Relaxed structures from a DFT study of these cases:
- a 2-atom Co cluster on Co(0001)
- a single Co adatom on Co(0001)
- a 3-atom Co cluster on Co(0001)
- a 4-atom Co cluster on Co(0001)
- a 5-atom Co cluster on Co(0001)
- a 6-atom Co cluster on Co(0001)

They can include metastable forms and reference structures, such as a clean host or a free molecule. Learned potentials proposed many of the starting structures, and made any amorphous part.

A slab (Co69, net moment 126.4 μB), relaxed in r2SCAN+rVV10 with the first 32 atoms held:
69
Lattice="9.8556 0 0 4.9278 8.5352 0 0 0 24.5" pbc="T T F"
Co 0 0 2
Co 2.464 0 2
Co 4.928 0 2
Co 7.392 0 2
Co 1.232 2.134 2
Co 3.695 2.134 2
Co 6.16 2.134 2
Co 8.623 2.134 2
Co 2.464 4.268 2
Co 4.928 4.268 2
Co 7.392 4.268 2
Co 9.855 4.268 2
Co 3.695 6.402 2
Co 6.16 6.402 2
Co 8.623 6.402 2
Co 11.087 6.402 2
Co 2.464 1.422 4.003
Co 4.928 1.422 4.003
Co 7.392 1.422 4.003
Co 9.855 1.422 4.003
Co 3.695 3.556 4.003
Co 6.16 3.556 4.003
Co 8.623 3.556 4.003
Co 11.087 3.556 4.003
Co 4.928 5.691 4.003
Co 7.392 5.691 4.003
Co 9.855 5.691 4.003
Co 12.32 5.691 4.003
Co 6.16 7.824 4.003
Co 8.623 7.824 4.003
Co 11.087 7.824 4.003
Co 13.552 7.824 4.003
Co 4.916 0.007 6.049
Co 7.404 0.007 6.049
Co 11.088 6.4 6.049
Co 0.013 0.008 6.065
Co 2.451 0.008 6.065
Co 1.232 2.135 6.086
Co 3.684 2.134 6.077
Co 6.16 2.128 6.05
Co 8.636 2.134 6.077
Co 2.464 4.257 6.059
Co 4.924 4.256 6.067
Co 7.396 4.257 6.067
Co 9.856 4.257 6.059
Co 6.16 6.421 6.051
Co 8.626 6.405 6.06
Co 13.55 6.405 6.06
Co 2.471 1.425 8.017
Co 9.849 1.425 8.017
Co 4.93 1.469 8.016
Co 7.391 1.469 8.016
Co 3.702 3.574 8.03
Co 6.16 3.555 8.016
Co 8.618 3.574 8.03
Co 11.088 3.562 8.005
Co 4.967 5.664 7.991
Co 7.353 5.664 7.991
Co 9.849 5.663 8.015
Co 12.327 5.663 8.016
Co 6.16 7.803 8.048
Co 8.591 7.837 8.019
Co 13.584 7.837 8.019
Co 11.088 7.855 7.967
Co 8.625 6.403 9.84
Co 13.551 6.403 9.84
Co 4.917 0.012 9.868
Co 7.403 0.011 9.868
Co 11.088 6.474 9.868

A slab (Co69, net moment 126.8 μB), relaxed in r2SCAN+rVV10 with the first 32 atoms held:
69
Lattice="9.8556 0 0 4.9278 8.5352 0 0 0 24.5" pbc="T T F"
Co 0 0 2
Co 2.464 0 2
Co 4.928 0 2
Co 7.392 0 2
Co 1.232 2.134 2
Co 3.695 2.134 2
Co 6.16 2.134 2
Co 8.623 2.134 2
Co 2.464 4.268 2
Co 4.928 4.268 2
Co 7.392 4.268 2
Co 9.855 4.268 2
Co 3.695 6.402 2
Co 6.16 6.402 2
Co 8.623 6.402 2
Co 11.087 6.402 2
Co 2.464 1.422 4.003
Co 4.928 1.422 4.003
Co 7.392 1.422 4.003
Co 9.855 1.422 4.003
Co 3.695 3.556 4.003
Co 6.16 3.556 4.003
Co 8.623 3.556 4.003
Co 11.087 3.556 4.003
Co 4.928 5.691 4.003
Co 7.392 5.691 4.003
Co 9.855 5.691 4.003
Co 12.32 5.691 4.003
Co 6.16 7.824 4.003
Co 8.623 7.824 4.003
Co 11.087 7.824 4.003
Co 13.552 7.824 4.003
Co 0.012 0.007 6.043
Co 4.929 4.232 6.049
Co 6.17 6.41 6.045
Co 13.535 6.389 6.007
Co 2.476 0.009 6.061
Co 4.92 0.002 6.078
Co 7.363 0.017 6.052
Co 1.236 2.139 6.071
Co 3.694 2.129 6.082
Co 6.167 2.136 6.113
Co 8.613 2.126 6.069
Co 2.466 4.263 6.083
Co 7.381 4.265 6.07
Co 9.849 4.264 6.077
Co 8.627 6.404 6.074
Co 11.082 6.406 6.079
Co 4.921 5.66 7.899
Co 13.53 7.817 7.896
Co 2.442 1.419 8.015
Co 4.917 1.417 8.014
Co 9.858 1.456 8.023
Co 8.609 3.548 7.995
Co 11.082 3.558 8.022
Co 7.418 5.676 8.029
Co 9.851 5.687 8.02
Co 6.185 7.841 8.037
Co 8.605 7.81 8.015
Co 7.4 1.401 8.067
Co 3.679 3.526 8.073
Co 6.149 3.565 8.057
Co 12.274 5.671 8.053
Co 11.046 7.829 8.065
Co 5.962 6.359 9.84
Co 14.625 8.431 9.838
Co 3.884 5.171 9.866
Co 12.548 7.237 9.864
Co 4.333 6.808 11.525

A slab (Co70, net moment 123.2 μB), relaxed in RPBE with the first 32 atoms held:
70
Lattice="10.0624 0 0 5.0312 8.7143 0 0 0 25.014" pbc="T T F"
Co 0 0 2.042
Co 2.516 0 2.042
Co 5.031 0 2.042
Co 7.547 0 2.042
Co 1.258 2.179 2.042
Co 3.773 2.179 2.042
Co 6.289 2.179 2.042
Co 8.804 2.179 2.042
Co 2.516 4.357 2.042
Co 5.031 4.357 2.042
Co 7.547 4.357 2.042
Co 10.062 4.357 2.042
Co 3.773 6.536 2.042
Co 6.289 6.536 2.042
Co 8.804 6.536 2.042
Co 11.32 6.536 2.042
Co 2.516 1.452 4.087
Co 5.031 1.452 4.087
Co 7.547 1.452 4.087
Co 10.062 1.452 4.087
Co 3.773 3.631 4.087
Co 6.289 3.631 4.087
Co 8.804 3.631 4.087
Co 11.32 3.631 4.087
Co 5.031 5.81 4.087
Co 7.547 5.81 4.087
Co 10.062 5.81 4.087
Co 12.578 5.81 4.087
Co 6.289 7.988 4.087
Co 8.804 7.988 4.087
Co 11.32 7.988 4.087
Co 13.836 7.988 4.087
Co 7.548 4.348 6.137
Co 6.282 6.541 6.137
Co 8.814 6.541 6.138
Co 5.039 0.005 6.165
Co 7.548 0.001 6.176
Co 10.057 0.006 6.165
Co 3.786 2.173 6.167
Co 6.289 2.171 6.165
Co 8.807 2.171 6.165
Co 11.31 2.173 6.166
Co 5.037 4.361 6.16
Co 10.059 4.36 6.16
Co 12.579 4.371 6.166
Co 11.329 6.54 6.165
Co 13.829 6.54 6.165
Co 7.548 8.71 6.161
Co 7.547 1.451 8.136
Co 7.547 5.81 8.125
Co 11.322 7.989 8.135
Co 13.835 7.989 8.136
Co 2.516 1.489 8.157
Co 5.019 1.46 8.171
Co 10.075 1.46 8.171
Co 3.742 3.613 8.157
Co 6.286 3.592 8.186
Co 8.809 3.592 8.187
Co 11.352 3.613 8.157
Co 4.996 5.826 8.186
Co 10.1 5.827 8.187
Co 12.579 5.796 8.171
Co 6.258 8.012 8.187
Co 8.838 8.012 8.187
Co 5.094 4.393 10.027
Co 10.001 4.394 10.026
Co 7.548 8.643 10.026
Co 7.547 4.409 10.069
Co 6.334 6.51 10.07
Co 8.761 6.511 10.07

A slab (Co70, net moment 123.1 μB), relaxed in RPBE with the first 32 atoms held:
70
Lattice="10.0624 0 0 5.0312 8.7143 0 0 0 25.014" pbc="T T F"
Co 0 0 2.042
Co 2.516 0 2.042
Co 5.031 0 2.042
Co 7.547 0 2.042
Co 1.258 2.179 2.042
Co 3.773 2.179 2.042
Co 6.289 2.179 2.042
Co 8.804 2.179 2.042
Co 2.516 4.357 2.042
Co 5.031 4.357 2.042
Co 7.547 4.357 2.042
Co 10.062 4.357 2.042
Co 3.773 6.536 2.042
Co 6.289 6.536 2.042
Co 8.804 6.536 2.042
Co 11.32 6.536 2.042
Co 2.516 1.452 4.087
Co 5.031 1.452 4.087
Co 7.547 1.452 4.087
Co 10.062 1.452 4.087
Co 3.773 3.631 4.087
Co 6.289 3.631 4.087
Co 8.804 3.631 4.087
Co 11.32 3.631 4.087
Co 5.031 5.81 4.087
Co 7.547 5.81 4.087
Co 10.062 5.81 4.087
Co 12.578 5.81 4.087
Co 6.289 7.988 4.087
Co 8.804 7.988 4.087
Co 11.32 7.988 4.087
Co 13.836 7.988 4.087
Co 6.29 2.173 6.144
Co 11.321 6.529 6.144
Co 0.012 0.005 6.159
Co 2.505 0.005 6.159
Co 5.025 0.009 6.154
Co 7.554 0.009 6.154
Co 1.258 2.176 6.189
Co 3.77 2.174 6.177
Co 8.81 2.174 6.176
Co 2.517 4.343 6.153
Co 10.062 4.343 6.153
Co 5.027 4.357 6.171
Co 7.552 4.357 6.171
Co 3.776 6.535 6.155
Co 6.29 6.548 6.175
Co 8.804 6.534 6.155
Co 6.289 3.632 8.132
Co 11.321 3.636 8.141
Co 11.321 7.991 8.146
Co 2.527 1.451 8.154
Co 5.043 1.488 8.182
Co 7.537 1.488 8.182
Co 10.052 1.451 8.154
Co 3.782 3.631 8.152
Co 8.796 3.631 8.151
Co 5.066 5.794 8.181
Co 7.515 5.794 8.18
Co 10.051 5.765 8.157
Co 12.592 5.764 8.157
Co 6.289 7.976 8.169
Co 8.762 8.003 8.157
Co 13.879 8.002 8.159
Co 8.906 6.604 10.03
Co 13.736 6.601 10.031
Co 11.322 6.511 10.085
Co 10.058 8.704 10.074
Co 12.587 8.703 10.074
Co 11.32 7.883 11.844

A slab (Co70, net moment 123.2 μB), relaxed in RPBE with the first 32 atoms held:
70
Lattice="10.0624 0 0 5.0312 8.7143 0 0 0 25.014" pbc="T T F"
Co 0 0 2.042
Co 2.516 0 2.042
Co 5.031 0 2.042
Co 7.547 0 2.042
Co 1.258 2.179 2.042
Co 3.773 2.179 2.042
Co 6.289 2.179 2.042
Co 8.804 2.179 2.042
Co 2.516 4.357 2.042
Co 5.031 4.357 2.042
Co 7.547 4.357 2.042
Co 10.062 4.357 2.042
Co 3.773 6.536 2.042
Co 6.289 6.536 2.042
Co 8.804 6.536 2.042
Co 11.32 6.536 2.042
Co 2.516 1.452 4.087
Co 5.031 1.452 4.087
Co 7.547 1.452 4.087
Co 10.062 1.452 4.087
Co 3.773 3.631 4.087
Co 6.289 3.631 4.087
Co 8.804 3.631 4.087
Co 11.32 3.631 4.087
Co 5.031 5.81 4.087
Co 7.547 5.81 4.087
Co 10.062 5.81 4.087
Co 12.578 5.81 4.087
Co 6.289 7.988 4.087
Co 8.804 7.988 4.087
Co 11.32 7.988 4.087
Co 13.836 7.988 4.087
Co 2.541 0.022 6.147
Co 7.551 4.339 6.122
Co 6.311 6.54 6.119
Co 11.303 6.547 6.148
Co 13.829 6.534 6.139
Co 5.011 0.006 6.211
Co 7.526 0.002 6.154
Co 10.041 0.005 6.167
Co 3.805 2.204 6.168
Co 6.291 2.162 6.164
Co 8.81 2.162 6.194
Co 11.302 2.176 6.159
Co 2.533 4.343 6.173
Co 5.031 4.353 6.19
Co 10.063 4.361 6.176
Co 8.796 6.556 6.193
Co 2.556 1.558 8.098
Co 6.328 3.576 8.139
Co 8.82 3.598 8.137
Co 11.327 3.636 8.143
Co 7.585 5.705 8.144
Co 12.505 5.807 8.119
Co 5.093 5.875 8.111
Co 6.312 8.034 8.072
Co 7.56 1.43 8.154
Co 5.025 1.469 8.181
Co 10.046 5.813 8.151
Co 11.291 7.979 8.152
Co 13.754 7.973 8.159
Co 10.093 1.433 8.258
Co 3.801 3.698 8.297
Co 8.77 7.982 8.291
Co 2.194 0.403 10.033
Co 3.74 6.128 10.029
Co 5.648 4.753 10.071
Co 6.956 6.81 10.076
Co 4.983 8.217 10.092
Co 5.328 6.52 11.7

A slab (Co70, net moment 127.9 μB), relaxed in r2SCAN+rVV10 with the first 32 atoms held:
70
Lattice="9.8556 0 0 4.9278 8.5352 0 0 0 24.5" pbc="T T F"
Co 0 0 2
Co 2.464 0 2
Co 4.928 0 2
Co 7.392 0 2
Co 1.232 2.134 2
Co 3.695 2.134 2
Co 6.16 2.134 2
Co 8.623 2.134 2
Co 2.464 4.268 2
Co 4.928 4.268 2
Co 7.392 4.268 2
Co 9.855 4.268 2
Co 3.695 6.402 2
Co 6.16 6.402 2
Co 8.623 6.402 2
Co 11.087 6.402 2
Co 2.464 1.422 4.003
Co 4.928 1.422 4.003
Co 7.392 1.422 4.003
Co 9.855 1.422 4.003
Co 3.695 3.556 4.003
Co 6.16 3.556 4.003
Co 8.623 3.556 4.003
Co 11.087 3.556 4.003
Co 4.928 5.691 4.003
Co 7.392 5.691 4.003
Co 9.855 5.691 4.003
Co 12.32 5.691 4.003
Co 6.16 7.824 4.003
Co 8.623 7.824 4.003
Co 11.087 7.824 4.003
Co 13.552 7.824 4.003
Co 7.392 4.258 6.046
Co 6.152 6.407 6.047
Co 8.633 6.407 6.047
Co 4.939 0.007 6.061
Co 7.392 0 6.073
Co 9.845 0.006 6.061
Co 3.71 2.126 6.052
Co 6.16 2.122 6.061
Co 8.624 2.122 6.061
Co 11.074 2.126 6.052
Co 4.935 4.272 6.055
Co 9.85 4.272 6.055
Co 12.32 4.284 6.052
Co 11.099 6.408 6.061
Co 13.541 6.408 6.061
Co 7.392 8.528 6.055
Co 4.908 1.435 8.041
Co 7.392 1.424 7.999
Co 9.877 1.435 8.04
Co 2.464 1.462 7.992
Co 3.662 3.537 7.992
Co 6.148 3.522 8.022
Co 8.636 3.522 8.022
Co 11.122 3.537 7.991
Co 4.893 5.697 8.022
Co 7.392 5.69 7.979
Co 9.892 5.697 8.022
Co 12.32 5.666 8.039
Co 11.087 7.824 7.999
Co 13.553 7.824 7.999
Co 6.136 7.852 8.023
Co 8.648 7.852 8.023
Co 4.936 4.273 9.848
Co 9.848 4.272 9.847
Co 7.392 8.526 9.848
Co 7.392 4.29 9.887
Co 6.181 6.39 9.888
Co 8.604 6.39 9.888

A slab (Co70, net moment 128.6 μB), relaxed in r2SCAN+rVV10 with the first 32 atoms held:
70
Lattice="9.8556 0 0 4.9278 8.5352 0 0 0 24.5" pbc="T T F"
Co 0 0 2
Co 2.464 0 2
Co 4.928 0 2
Co 7.392 0 2
Co 1.232 2.134 2
Co 3.695 2.134 2
Co 6.16 2.134 2
Co 8.623 2.134 2
Co 2.464 4.268 2
Co 4.928 4.268 2
Co 7.392 4.268 2
Co 9.855 4.268 2
Co 3.695 6.402 2
Co 6.16 6.402 2
Co 8.623 6.402 2
Co 11.087 6.402 2
Co 2.464 1.422 4.003
Co 4.928 1.422 4.003
Co 7.392 1.422 4.003
Co 9.855 1.422 4.003
Co 3.695 3.556 4.003
Co 6.16 3.556 4.003
Co 8.623 3.556 4.003
Co 11.087 3.556 4.003
Co 4.928 5.691 4.003
Co 7.392 5.691 4.003
Co 9.855 5.691 4.003
Co 12.32 5.691 4.003
Co 6.16 7.824 4.003
Co 8.623 7.824 4.003
Co 11.087 7.824 4.003
Co 13.552 7.824 4.003
Co 11.087 6.398 6.04
Co 0.011 0.008 6.06
Co 2.453 0.01 6.057
Co 4.917 0.011 6.054
Co 7.403 0.011 6.06
Co 3.687 2.135 6.076
Co 6.163 2.131 6.055
Co 8.629 2.133 6.082
Co 11.085 2.135 6.09
Co 2.463 4.256 6.058
Co 4.923 4.261 6.071
Co 7.396 4.266 6.074
Co 9.855 4.258 6.057
Co 3.704 6.403 6.052
Co 6.164 6.416 6.068
Co 8.618 6.403 6.057
Co 2.471 1.423 8.015
Co 9.842 1.421 8.018
Co 4.931 1.467 8.024
Co 7.379 1.453 8.048
Co 3.701 3.573 8.03
Co 6.162 3.557 8.005
Co 8.618 3.569 8.022
Co 11.086 3.564 8.014
Co 4.968 5.668 8.018
Co 7.363 5.673 8.035
Co 9.842 5.667 8.002
Co 12.334 5.668 7.992
Co 6.16 7.808 8.034
Co 8.585 7.836 8.018
Co 11.085 7.836 7.967
Co 13.591 7.824 8.021
Co 4.959 0.026 9.883
Co 11.115 6.34 9.914
Co 13.482 6.42 9.876
Co 8.747 6.487 9.891
Co 12.319 8.503 9.902
Co 11.03 7.649 11.69
